Relaxed structures from a DFT study of an interstitial N2 molecule in amorphous In-Ga oxide (In:Ga = 2:1)

They can include metastable forms and reference structures, such as a clean host or a free molecule. Learned potentials proposed many of the starting structures, and made any amorphous part.

A periodic cell (Ga24In48N2O108), relaxed in r2SCAN:
182
Lattice="13.2524 0 0 0 13.2524 0 0 0 13.2524" pbc="T T T"
O 2.182 8.093 0.064
O 13.136 0.919 0.166
O 6.584 10.888 0.199
O 10.463 2.177 0.536
Ga 12.226 2.671 0.631
O 11.919 4.584 0.646
O 11.538 11.57 0.614
Ga 10.117 4.993 0.691
Ga 0.455 5.241 0.68
O 4.767 8.913 0.697
In 4.015 0.166 0.808
O 1.753 3.93 0.868
O 9.454 9.592 0.856
O 3.178 11.556 1.034
O 0.76 10.296 1.086
O 7.309 6.901 1.152
Ga 3.604 7.538 1.151
O 8.325 12.776 1.327
Ga 12.38 12.984 1.346
O 2.719 1.663 1.463
In 3.73 3.862 1.54
O 4.431 5.955 1.6
In 9.184 7.775 1.825
In 0.73 8.346 1.872
In 9.861 11.331 1.921
O 7.544 2.531 1.953
In 9.314 1.249 2.12
O 0.812 6.258 2.128
Ga 1.69 11.405 2.144
In 6.594 11.452 2.23
O 12.877 2.489 2.362
O 9.598 5.351 2.395
Ga 6.012 6.559 2.4
O 5.344 13.199 2.388
O 11.025 0.004 2.596
O 11.341 7.788 2.575
O 2.86 8.326 2.641
O 0.496 12.797 2.643
In 1.395 1.559 3.144
O 4.657 3.056 3.171
O 8.211 10.663 3.268
In 6.215 1.613 3.455
O 5.714 8.001 3.502
Ga 4.22 9.193 3.518
In 8.258 4.255 3.574
O 6.375 5.212 3.607
O 5.235 10.701 3.644
O 2.573 10.999 3.647
O 10.022 2.669 3.714
Ga 11.723 9.096 3.825
O 0.269 9.373 3.761
O 10.944 10.763 3.751
Ga 11.854 2.919 3.861
In 1.092 5.136 3.945
O 8.886 7.617 3.853
In 10.79 6.231 4.012
O 8.691 0.324 4.124
O 12.254 4.686 4.159
O 3.299 5.517 4.29
In 4.069 12.382 4.264
Ga 4.83 4.471 4.388
In 12.09 12.541 4.368
O 2.715 0.7 4.495
O 1.57 3.188 4.529
O 12.513 1.392 4.798
O 7.453 2.757 4.805
O 5.758 0.17 4.876
In 7.31 8.342 4.878
In 9.032 11.589 4.927
Ga 9.005 1.826 5.143
O 0.846 6.863 5.07
O 9.468 5.074 5.169
O 11.348 7.965 5.324
O 3.51 8.896 5.261
In 1.573 10.218 5.296
In 2.804 6.987 5.703
O 0.183 11.748 5.777
In 2.981 2.272 5.877
O 4.706 3.466 5.888
O 10.719 12.238 6.06
O 7.097 6.544 6.157
O 8.897 9.775 6.166
O 3.209 11.499 6.203
O 6.369 9.439 6.304
Ga 8.753 5.843 6.624
In 13.07 7.643 6.717
Ga 10.253 8.698 6.686
O 8.111 12.258 6.749
In 6.201 0.084 6.815
In 12.825 1.491 6.819
O 9.849 1.737 6.763
In 4.465 9.925 6.838
O 1.428 8.932 7.039
O 4.231 1.012 7.226
O 4.135 6.503 7.217
O 1.561 1.402 7.422
O 1.562 5.743 7.445
Ga 7.469 10.556 7.362
O 12.277 3.36 7.492
O 9.4 7.334 7.543
Ga 9.872 13.208 7.455
Ga 5.936 6.396 7.559
O 11.799 9.251 7.573
In 12.454 11.539 7.603
O 5.676 11.543 7.703
In 2.75 12.823 7.725
O 7.022 1.656 7.786
In 5.307 2.865 7.838
O 12.079 6.192 7.809
Ga 0.033 4.846 7.992
O 11.774 0.288 8.084
O 9.286 4.79 8.088
O 3.238 3.531 8.155
O 6.311 4.685 8.165
Ga 3.121 5.378 8.359
In 10.395 2.996 8.455
O 1.173 11.543 8.635
O 3.952 9.595 8.811
O 6.22 7.557 8.932
In 1.793 9.492 9.113
O 7.445 10.157 9.146
O 11.057 11.115 9.093
O 9.159 13.237 9.137
In 10.494 6.204 9.234
In 1.818 2.554 9.33
O 0.654 4.27 9.635
In 7.701 4.544 9.645
Ga 11.497 9.419 9.566
In 5.4 11.053 9.733
O 3.542 12.587 9.699
In 7.495 1.092 9.771
O 8.767 2.777 9.799
In 8.002 8.271 9.789
O 4.122 5.612 9.863
O 10.163 8.207 9.913
O 5.56 2.312 9.991
O 13.19 8.932 10.059
O 2.453 7.802 10.2
In 4.552 7.763 10.22
O 0.845 1.048 10.325
O 11.049 3.945 10.338
O 8.557 6.27 10.449
In 10.528 12.449 10.544
O 6.273 12.769 10.597
In 1.6 12.357 10.702
O 11.956 6.342 10.761
In 4.471 0.781 10.991
O 10.994 1.156 11.026
In 4.698 3.983 11.044
O 3.048 2.648 11.06
Ga 12.711 4.58 11.068
O 12.723 12.268 11.35
O 4.827 9.857 11.384
Ga 12.702 0.966 11.53
O 6.681 4.453 11.507
In 0.901 7.606 11.542
O 1.672 10.444 11.522
O 10.969 9.838 11.629
In 9.78 2.68 11.736
O 5.917 7.413 11.824
O 7.934 8.947 11.836
O 9.05 11.84 11.862
O 8.014 1.467 11.993
In 11.049 7.723 12.012
O 13.091 2.948 12.126
N 3.051 5.314 12.19
O 0.642 5.632 12.178
O 2.779 0.247 12.25
In 7.589 6.214 12.399
Ga 9.239 10.118 12.36
N 3.559 6.245 12.475
Ga 6.139 9.167 12.637
In 12.828 10.474 12.569
In 7.311 12.743 12.61
In 1.858 2.179 12.779
O 5.594 0.798 12.875
O 8.801 4.219 12.924
In 3.189 10.008 12.88
O 12.786 8.305 13.032
In 6.857 2.791 13.164
O 4.876 3.446 13.153
O 9.758 6.731 13.243

A periodic cell (Ga24In48N2O108), relaxed in HSE06:
182
Lattice="13.2524 0 0 0 13.2524 0 0 0 13.2524" pbc="T T T"
O 2.23 8.106 0.07
O 13.125 0.915 0.186
O 6.572 10.922 0.201
O 10.458 2.186 0.551
Ga 12.224 2.667 0.636
O 11.534 11.565 0.64
O 11.916 4.577 0.654
Ga 10.112 4.992 0.683
Ga 0.446 5.245 0.669
O 4.786 8.94 0.678
In 4.016 0.172 0.798
O 1.778 3.961 0.846
O 9.423 9.604 0.886
O 3.154 11.576 1.016
O 7.32 6.872 1.149
Ga 3.658 7.555 1.141
O 0.75 10.28 1.121
O 8.343 12.79 1.313
O 2.724 1.675 1.44
Ga 12.372 12.983 1.363
In 3.749 3.876 1.514
O 4.454 5.964 1.59
In 9.176 7.774 1.822
O 7.538 2.521 1.941
In 0.807 8.342 1.9
In 9.855 11.34 1.936
In 9.314 1.251 2.123
O 0.801 6.258 2.128
Ga 1.686 11.415 2.144
In 6.592 11.469 2.224
O 12.885 2.491 2.366
O 9.59 5.33 2.39
Ga 6.032 6.547 2.408
O 5.345 13.206 2.373
O 11.024 0.007 2.611
O 11.294 7.778 2.585
O 2.903 8.325 2.632
O 0.5 12.806 2.641
In 1.407 1.57 3.114
O 4.659 3.07 3.148
O 8.21 10.722 3.266
In 6.205 1.618 3.438
O 5.73 7.994 3.504
Ga 4.241 9.178 3.546
In 8.251 4.251 3.565
O 6.37 5.205 3.622
O 5.216 10.711 3.616
O 10.024 2.668 3.713
O 10.958 10.764 3.746
O 2.556 11.004 3.653
O 8.848 7.608 3.843
Ga 11.726 9.095 3.802
O 0.28 9.319 3.774
Ga 11.856 2.921 3.858
In 1.085 5.134 3.947
In 10.776 6.225 3.998
O 8.697 0.333 4.127
O 12.249 4.69 4.151
O 3.294 5.517 4.296
In 4.059 12.378 4.258
Ga 4.814 4.462 4.387
In 12.068 12.556 4.386
O 2.718 0.705 4.456
O 1.575 3.184 4.51
O 12.489 1.402 4.821
O 7.452 2.753 4.777
O 5.728 0.191 4.863
In 7.298 8.307 4.905
In 9.014 11.605 4.934
Ga 9.007 1.835 5.136
O 0.864 6.826 5.11
O 9.457 5.074 5.152
O 11.349 7.974 5.308
O 3.509 8.879 5.276
In 1.564 10.223 5.294
In 2.813 6.965 5.723
O 0.152 11.723 5.769
In 2.976 2.242 5.855
O 4.671 3.459 5.892
O 10.693 12.249 6.055
O 7.095 6.536 6.188
O 8.884 9.783 6.161
O 3.196 11.502 6.205
O 6.353 9.456 6.28
Ga 8.756 5.834 6.611
In 13.055 7.666 6.693
Ga 10.256 8.723 6.657
O 8.085 12.258 6.74
In 6.183 0.077 6.792
In 12.838 1.535 6.824
O 9.823 1.764 6.775
In 4.456 9.934 6.836
O 1.406 8.944 7.031
O 4.215 1.005 7.206
O 4.145 6.473 7.221
Ga 7.452 10.56 7.347
O 1.563 1.41 7.424
Ga 9.883 13.237 7.446
O 12.273 3.388 7.493
O 1.589 5.716 7.472
O 9.428 7.33 7.479
Ga 5.937 6.376 7.59
O 11.787 9.273 7.561
In 12.477 11.561 7.613
O 5.657 11.55 7.693
In 2.756 12.821 7.736
O 6.983 1.632 7.787
In 5.295 2.855 7.837
O 12.112 6.225 7.822
O 11.787 0.299 8.043
Ga 0.043 4.865 8.011
O 9.3 4.813 8.098
O 3.26 3.513 8.216
O 6.317 4.666 8.189
Ga 3.142 5.356 8.375
In 10.4 3.024 8.461
O 1.187 11.537 8.641
O 3.942 9.609 8.798
O 6.216 7.565 8.937
In 1.794 9.479 9.096
O 7.414 10.155 9.126
O 11.144 11.13 9.139
O 9.17 13.235 9.126
In 10.464 6.289 9.167
In 1.815 2.55 9.357
O 0.641 4.254 9.647
Ga 11.521 9.41 9.56
In 7.717 4.547 9.658
In 5.398 11.067 9.72
O 3.538 12.602 9.703
In 7.496 1.09 9.755
O 8.76 2.774 9.785
In 7.976 8.299 9.823
O 4.136 5.615 9.88
O 10.136 8.256 9.872
O 5.556 2.302 9.995
O 13.203 8.865 10.032
O 2.485 7.825 10.213
In 4.566 7.764 10.227
O 0.845 1.037 10.34
O 11.083 3.787 10.372
O 8.532 6.298 10.436
In 10.504 12.434 10.546
O 6.279 12.775 10.586
O 11.809 6.25 10.747
In 1.61 12.343 10.717
In 4.479 0.781 10.996
In 4.717 3.973 11.031
O 10.989 1.078 11.12
O 3.055 2.655 11.074
Ga 12.684 4.554 11.068
O 4.838 9.883 11.373
O 12.772 12.24 11.392
O 6.688 4.463 11.501
O 1.684 10.429 11.533
Ga 12.714 0.927 11.558
In 0.966 7.653 11.574
In 9.786 2.648 11.736
O 10.98 9.789 11.662
O 5.921 7.438 11.824
O 7.93 8.973 11.846
O 9.046 11.812 11.856
O 8.006 1.47 11.983
In 11.095 7.686 12.017
N 2.967 5.298 12.145
O 2.787 0.258 12.244
O 13.121 2.946 12.156
O 0.556 5.693 12.17
In 7.582 6.218 12.39
Ga 9.262 10.103 12.383
N 3.524 6.178 12.467
Ga 6.147 9.201 12.623
In 12.822 10.47 12.61
In 7.322 12.747 12.604
In 1.863 2.189 12.774
O 5.593 0.79 12.868
O 8.812 4.214 12.905
In 3.214 10.027 12.873
O 12.817 8.309 13.019
O 4.904 3.464 13.143
In 6.871 2.795 13.157
O 9.769 6.739 13.245
